Relaxed surfaces of RbCdInBi2 (Cmme)

Miller indices refer to the conventional cell with roughly a = 6.7 Å, b = 15.9 Å, c = 6.7 Å. A slab's termination, or an adsorbate's site, needn't be the most stable one. Unless it was free, the lattice is the bulk crystal's, which may come from another functional.

A (010) slab (8 Bi, 4 Cd, 4 In and 4 Rb atoms), relaxed in r2SCAN:
20
Lattice="6.6759 0 0 0 6.7598 0 0 0 31.7571" pbc="T T F"
Rb 1.455 0 8.592
Bi 4.785 0 10.035
Bi 1.408 3.38 10.038
In 3.23 1.763 11.863
In 3.23 4.997 11.863
Cd 6.526 1.655 11.953
Cd 6.526 5.104 11.953
Bi 1.703 0 13.735
Bi 4.918 3.38 13.82
Rb 5.026 0 15.846
Rb 1.65 3.38 15.911
Bi 1.758 0 17.937
Bi 4.973 3.38 18.022
Cd 0.15 1.725 19.804
Cd 0.15 5.035 19.804
In 3.446 1.617 19.894
In 3.446 5.143 19.894
Bi 5.268 0 21.719
Bi 1.891 3.38 21.722
Rb 5.221 3.38 23.165

A (010) slab (8 Bi, 4 Cd, 4 In and 4 Rb atoms), relaxed in r2SCAN with the first 10 atoms held:
20
Lattice="6.6759 0 0 0 6.7598 0 0 0 29.6715" pbc="T T F"
Cd 0 1.69 11.914
In 3.338 1.69 11.914
Cd 0 5.07 11.914
In 3.338 5.07 11.914
Bi 4.987 0 13.793
Bi 1.689 3.38 13.793
Rb 1.678 0 15.879
Rb 4.998 3.38 15.879
Bi 4.987 0 17.964
Bi 1.689 3.38 17.964
Rb 4.995 0 8.692
Rb 1.68 3.38 8.692
Bi 1.646 0 9.999
Bi 5.03 3.38 9.999
Cd 0 1.69 19.89
In 3.338 1.69 19.888
Cd 0 5.07 19.89
In 3.338 5.07 19.888
Bi 1.689 0 21.742
Bi 4.987 3.38 21.742

A (131) slab (16 Bi, 8 Cd, 8 In and 8 Rb atoms), relaxed in r2SCAN:
40
Lattice="9.5007 0 0 2.2862 10.6596 0 0 0 28.2655" pbc="T T F"
In 3.447 6.674 8.007
Cd 8.357 6.696 8.299
Bi 3.403 3.755 8.377
Bi 8.206 3.751 8.453
Rb 5.9 0.691 8.919
Bi 5.848 8.011 8.941
Rb 1.146 0.697 8.983
Bi 10.71 8.151 9.053
In 5.816 5.055 9.721
Cd 1.178 5.143 9.855
Cd 3.595 3.528 11.507
In 8.357 3.519 11.453
Bi 3.578 0.54 11.986
Bi 8.308 0.525 11.963
Rb 3.557 7.998 12.258
Rb 8.324 8.018 12.314
Bi 6.027 4.911 12.739
Bi 1.238 4.83 12.862
In 1.199 1.857 13.251
Cd 5.994 1.947 13.27
Cd 8.435 0.323 14.995
In 3.73 0.413 15.014
Bi 5.977 8.099 15.404
Bi 10.688 8.018 15.526
Rb 3.658 4.931 16.007
Rb 8.391 4.912 15.951
Bi 1.35 1.73 16.28
Bi 6.121 1.744 16.303
Cd 3.62 9.401 16.758
In 8.358 9.41 16.812
Cd 6.036 7.786 18.411
In 10.899 7.874 18.544
Bi 6.005 4.778 19.212
Rb 3.782 1.573 19.282
Rb 8.529 1.579 19.347
Bi 1.366 4.918 19.324
Bi 8.509 9.178 19.812
Bi 3.812 9.174 19.888
Cd 8.358 6.234 19.967
In 3.768 6.256 20.259

A (041) slab (16 Bi, 8 Cd, 8 In and 8 Rb atoms), relaxed in r2SCAN with the first 13 atoms held:
40
Lattice="6.7598 0 0 3.3799 15.5284 0 0 0 29.4306" pbc="T T F"
Bi 3.38 4.768 12.864
Rb 3.38 8.678 12.968
Bi 3.38 12.638 13.042
In 5.07 15.015 13.816
In 8.45 15.015 13.816
Bi 6.76 1.863 14.589
Rb 6.76 5.823 14.663
Bi 6.76 9.733 14.767
Cd 5.07 12.145 15.52
Cd 8.45 12.145 15.52
Bi 6.76 14.556 16.273
Rb 3.38 2.938 16.377
Bi 3.38 6.898 16.451
Bi 3.38 6.242 7.978
Cd 1.841 8.452 9.333
Cd 4.919 8.452 9.333
Bi 6.76 3.079 9.46
Bi 3.38 10.86 9.641
Rb 3.38 14.793 9.805
In 1.749 5.31 10.327
In 5.011 5.31 10.327
Bi 3.38 0.075 11.35
Rb 6.76 11.571 11.304
Bi 6.76 7.552 11.432
Cd 1.607 2.468 12.019
Cd 5.152 2.468 12.019
In 5.12 9.156 17.269
In 8.399 9.156 17.269
Bi 6.76 3.855 17.852
Rb 6.76 0.006 17.97
Bi 3.38 11.513 18.05
Cd 1.763 6.018 18.918
Cd 4.997 6.018 18.918
Rb 6.76 12.407 19.365
Bi 6.76 8.424 19.732
Bi 3.38 0.908 19.754
In 1.516 3.054 20.491
In 5.244 3.054 20.491
Rb 3.38 8.954 21.04
Bi 3.38 5.231 21.404
